Relaxed structures: P42/nmc ZrO2(001) on C2/m SrBi2O4(100)

6 cells of ZrO2(001) on 3 of SrBi2O4(100), with [100] along [011]; the film is strained by +3.5% and −2.1% in the plane and +0.1% along its normal. The learned potential PET-MAD placed the film on the substrate, for up to three pairs of terminations. DFT then relaxed up to 6 Å on each side of the interface, with the rest of the substrate held and the rest of the film rigid, and the same atoms of each slab alone.

The interface (24 Bi, 132 O, 12 Sr and 42 Zr atoms), relaxed in r2SCAN+rVV10:
210
Lattice="4.3374 6.0357 0 -8.6748 6.0357 0 0 0 50.4" pbc="T T F"
Bi -2.168 3.102 7.162
Bi 2.169 3.102 7.162
Bi -2.168 9.137 7.162
O -4.334 3.734 7.46
O 0.003 3.734 7.46
O -6.504 5.21 7.506
O -2.167 5.21 7.506
O 2.171 5.21 7.506
O -4.334 9.77 7.46
Bi -4.338 5.894 7.588
Bi -0.001 5.894 7.588
Bi -4.338 11.93 7.588
O -2.166 2.382 9.057
O -6.504 8.418 9.057
O -2.166 8.418 9.057
O -4.337 5.843 9.601
O 0.001 5.843 9.601
O -4.337 11.879 9.601
Sr -4.336 3.428 10.221
Sr 0.001 3.428 10.221
Sr -4.336 9.464 10.221
Sr -6.505 6.593 10.742
Sr -2.167 6.593 10.742
Sr 2.17 6.593 10.742
O -2.169 4.189 11.37
O 2.169 4.189 11.37
O -2.169 10.224 11.37
O 0 1.597 11.91
O -4.337 7.633 11.91
O 0 7.633 11.91
Bi -2.169 4.112 13.385
Bi 2.169 4.112 13.385
Bi -2.169 10.148 13.385
O -4.337 4.797 13.532
O 0 4.797 13.532
O -6.506 6.28 13.538
O -2.169 6.28 13.538
O 2.169 6.28 13.538
O -4.337 10.832 13.532
Bi 0 0.891 13.824
Bi -4.337 6.927 13.824
Bi 0 6.927 13.824
Bi -4.337 3.786 16.713
Bi 0 3.786 16.713
Bi -4.337 9.822 16.713
O -2.169 4.433 17
O 2.169 4.433 17
O -4.337 5.916 17.006
O 0 5.916 17.006
O -2.169 10.468 17
O -4.337 11.951 17.006
Bi -6.506 6.6 17.152
Bi -2.169 6.6 17.152
Bi 2.169 6.6 17.152
O -4.337 3.08 18.627
O 0 3.08 18.627
O -4.337 9.115 18.627
O 2.179 6.432 19.144
O -6.522 6.506 19.161
O -2.138 6.653 19.19
Sr 2.127 4.003 19.745
Sr -2.168 10.139 19.797
Sr -2.107 4.254 19.92
Sr -0.071 1.173 20.288
Sr -4.408 7.265 20.29
Sr 0.213 7.261 20.28
O -4.434 10.813 20.791
O -4.366 4.936 21.049
O 0.18 4.876 21.015
O -2.094 2.362 21.369
O -6.455 8.235 21.61
O -2.942 8.644 21.902
O -2.107 5.515 22.738
Bi -4.171 10.351 22.719
O -0.218 0.686 22.802
O -6.546 5.308 22.782
O 0.324 7.061 22.845
Bi -0.037 4.991 23.045
Bi -4.357 4.703 23.082
Bi -2.018 1.832 23.401
Bi -6.89 7.332 23.411
Bi -2.197 7.553 23.635
O -4.181 6.698 24.012
O 1.618 6.266 25.064
O -1.182 6.014 25.544
O -3.287 8.614 25.516
O -3.144 3.04 25.599
O 2.264 3.586 25.57
O 0.014 0.892 25.671
O -5.668 5.373 25.688
Zr -4.45 7.012 26.276
Zr 2.954 5.385 26.383
Zr 0.31 7.256 26.413
Zr 1.019 2.329 26.608
Zr -2.076 4.431 26.553
Zr -2.291 10.005 26.72
O -0.42 3.57 27.267
O -3.406 5.742 27.414
O -0.957 8.602 27.387
O -4.032 10.773 27.449
O -5.973 7.521 27.483
O 1.891 6.701 27.604
O 2.231 4.231 28.206
O -0.567 6.223 28.205
O -3.432 8.359 28.203
O -2.707 3.43 28.312
O 0.279 1.397 28.363
O -5.845 4.994 28.433
Zr -1.792 7.603 29.186
Zr -4.708 9.623 29.199
Zr -1.104 2.575 29.258
Zr -4.029 4.598 29.296
Zr 1.098 5.597 29.295
Zr -6.845 6.562 29.311
O -0.036 4.036 30.185
O -2.914 6.094 30.176
O 2.174 7.107 30.238
O -5.767 8.079 30.208
O -0.703 9.038 30.214
O -3.684 11.105 30.227
O -2.556 3.595 30.847
O 2.49 4.595 30.8
O -5.414 5.583 30.846
O -0.334 6.56 30.806
O -3.237 8.61 30.807
O 0.39 1.545 30.866
Zr 1.446 3.069 31.803
Zr -1.445 5.081 31.803
Zr 3.615 6.087 31.803
Zr -4.337 7.093 31.803
Zr 0.724 8.098 31.803
Zr -2.168 10.11 31.803
O 0.003 4.078 32.867
O -2.889 6.09 32.867
O 2.171 7.096 32.867
O -5.781 8.101 32.867
O -0.72 9.107 32.867
O -3.612 11.119 32.867
O 0.365 1.563 33.385
O -2.527 3.575 33.385
O 2.534 4.581 33.385
O -5.418 5.587 33.385
O -0.358 6.593 33.385
O -3.25 8.605 33.385
Zr -1.085 2.565 34.449
Zr -3.976 4.577 34.449
Zr 1.084 5.583 34.449
Zr -6.868 6.589 34.449
Zr -1.808 7.595 34.449
Zr -4.699 9.607 34.449
O 0.001 4.074 35.45
O -2.89 6.086 35.45
O 2.17 7.092 35.45
O -5.782 8.098 35.45
O -0.722 9.104 35.45
O -3.613 11.116 35.45
O 0.362 1.56 36.008
O -2.53 3.572 36.008
O 2.531 4.578 36.008
O -5.421 5.584 36.008
O -0.361 6.59 36.008
O -3.252 8.602 36.008
Zr 1.446 3.069 37.01
Zr -1.445 5.081 37.01
Zr 3.615 6.087 37.01
Zr -4.337 7.093 37.01
Zr 0.724 8.098 37.01
Zr -2.168 10.11 37.01
O 0.011 4.091 38.041
O -2.88 6.103 38.041
O 2.18 7.109 38.041
O -5.772 8.114 38.041
O -0.711 9.12 38.041
O -3.603 11.132 38.041
O 0.368 1.568 38.648
O -2.523 3.58 38.648
O 2.537 4.586 38.648
O -5.415 5.592 38.648
O -0.355 6.598 38.648
O -3.246 8.61 38.648
Zr -1.098 2.55 39.68
Zr -3.99 4.562 39.68
Zr 1.071 5.568 39.68
Zr -6.881 6.574 39.68
Zr -1.821 7.58 39.68
Zr -4.713 9.591 39.68
O 0.001 4.054 40.601
O -2.891 6.066 40.601
O 2.169 7.072 40.601
O -5.783 8.078 40.601
O -0.722 9.084 40.601
O -3.614 11.095 40.601
O 0.366 1.536 41.365
O -2.526 3.548 41.365
O 2.534 4.554 41.365
O -5.418 5.56 41.365
O -0.357 6.566 41.365
O -3.249 8.578 41.365
Zr 1.449 3.046 42.248
Zr -1.443 5.058 42.248
Zr 3.618 6.064 42.248
Zr -4.334 7.07 42.248
Zr 0.726 8.076 42.248
Zr -2.166 10.088 42.248
O 0.002 4.053 43.229
O -2.889 6.065 43.229
O 2.171 7.071 43.229
O -5.781 8.077 43.229
O -0.72 9.083 43.229
O -3.612 11.095 43.229

The strained slab of P42/nmc ZrO2(001) alone (84 O and 42 Zr atoms), relaxed in r2SCAN+rVV10:
126
Lattice="4.3374 6.0357 0 -8.6748 6.0357 0 0 0 30.72" pbc="T T F"
O -3.307 2.827 6.543
O -1.138 5.845 6.543
O -0.095 0.604 6.556
O 2.074 3.622 6.556
O -5.488 5.576 6.625
O -3.319 8.593 6.625
Zr 0.884 2.124 7.399
Zr -2.178 4.237 7.386
Zr 3.053 5.142 7.4
Zr -0.01 7.255 7.386
Zr -4.356 7.118 7.504
Zr -2.188 10.136 7.503
O -0.478 3.425 8.159
O 1.69 6.444 8.159
O -3.298 5.617 8.405
O -6.109 7.604 8.445
O -1.129 8.635 8.405
O -3.94 10.621 8.444
O -2.757 3.289 9.243
O -0.589 6.307 9.243
O 0.18 1.259 9.251
O 2.349 4.278 9.251
O -5.789 5.075 9.315
O -3.621 8.092 9.315
Zr -1.071 2.587 10.18
Zr -3.994 4.587 10.227
Zr 1.097 5.605 10.18
Zr -6.852 6.583 10.242
Zr -1.826 7.605 10.227
Zr -4.683 9.601 10.242
O 0.002 4.069 11.096
O 2.17 7.087 11.096
O -2.889 6.054 11.186
O -5.804 8.087 11.203
O -0.721 9.073 11.187
O -3.635 11.105 11.202
O 0.354 1.578 11.788
O -2.505 3.565 11.786
O 2.523 4.596 11.789
O -5.403 5.595 11.784
O -0.337 6.583 11.786
O -3.234 8.613 11.784
Zr 1.455 3.076 12.759
Zr -1.437 5.088 12.759
Zr 3.624 6.094 12.759
Zr -4.328 7.1 12.759
Zr 0.732 8.106 12.759
Zr -2.16 10.118 12.759
O 0.011 4.085 13.823
O -2.881 6.097 13.823
O 2.18 7.103 13.823
O -5.772 8.109 13.823
O -0.712 9.115 13.823
O -3.604 11.127 13.823
O 0.373 1.571 14.341
O -2.518 3.583 14.341
O 2.542 4.589 14.341
O -5.41 5.595 14.341
O -0.35 6.601 14.341
O -3.241 8.613 14.341
Zr -1.076 2.573 15.405
Zr -3.968 4.585 15.405
Zr 1.092 5.591 15.405
Zr -6.86 6.597 15.405
Zr -1.799 7.603 15.405
Zr -4.691 9.615 15.405
O 0.01 4.082 16.405
O -2.882 6.094 16.405
O 2.178 7.1 16.405
O -5.774 8.106 16.405
O -0.713 9.112 16.405
O -3.605 11.123 16.405
O 0.371 1.568 16.964
O -2.521 3.58 16.964
O 2.539 4.586 16.964
O -5.413 5.592 16.964
O -0.352 6.598 16.964
O -3.244 8.61 16.964
Zr 1.455 3.076 17.965
Zr -1.437 5.088 17.965
Zr 3.624 6.094 17.965
Zr -4.328 7.1 17.965
Zr 0.732 8.106 17.965
Zr -2.16 10.118 17.965
O 0.02 4.098 18.997
O -2.872 6.11 18.997
O 2.188 7.116 18.997
O -5.763 8.122 18.997
O -0.703 9.128 18.997
O -3.595 11.14 18.997
O 0.377 1.576 19.604
O -2.515 3.588 19.604
O 2.545 4.594 19.604
O -5.407 5.6 19.604
O -0.346 6.606 19.604
O -3.238 8.618 19.604
Zr -1.09 2.558 20.636
Zr -3.981 4.57 20.636
Zr 1.079 5.576 20.636
Zr -6.873 6.581 20.636
Zr -1.812 7.587 20.636
Zr -4.704 9.599 20.636
O 0.009 4.062 21.557
O -2.882 6.074 21.557
O 2.178 7.08 21.557
O -5.774 8.085 21.557
O -0.714 9.092 21.557
O -3.605 11.103 21.557
O 0.374 1.544 22.321
O -2.518 3.556 22.321
O 2.543 4.562 22.321
O -5.409 5.568 22.321
O -0.349 6.574 22.321
O -3.24 8.586 22.321
Zr 1.457 3.054 23.204
Zr -1.434 5.066 23.204
Zr 3.626 6.072 23.204
Zr -4.326 7.078 23.204
Zr 0.734 8.084 23.204
Zr -2.157 10.095 23.204
O 0.011 4.061 24.185
O -2.881 6.073 24.185
O 2.18 7.079 24.185
O -5.772 8.085 24.185
O -0.712 9.091 24.185
O -3.604 11.103 24.185
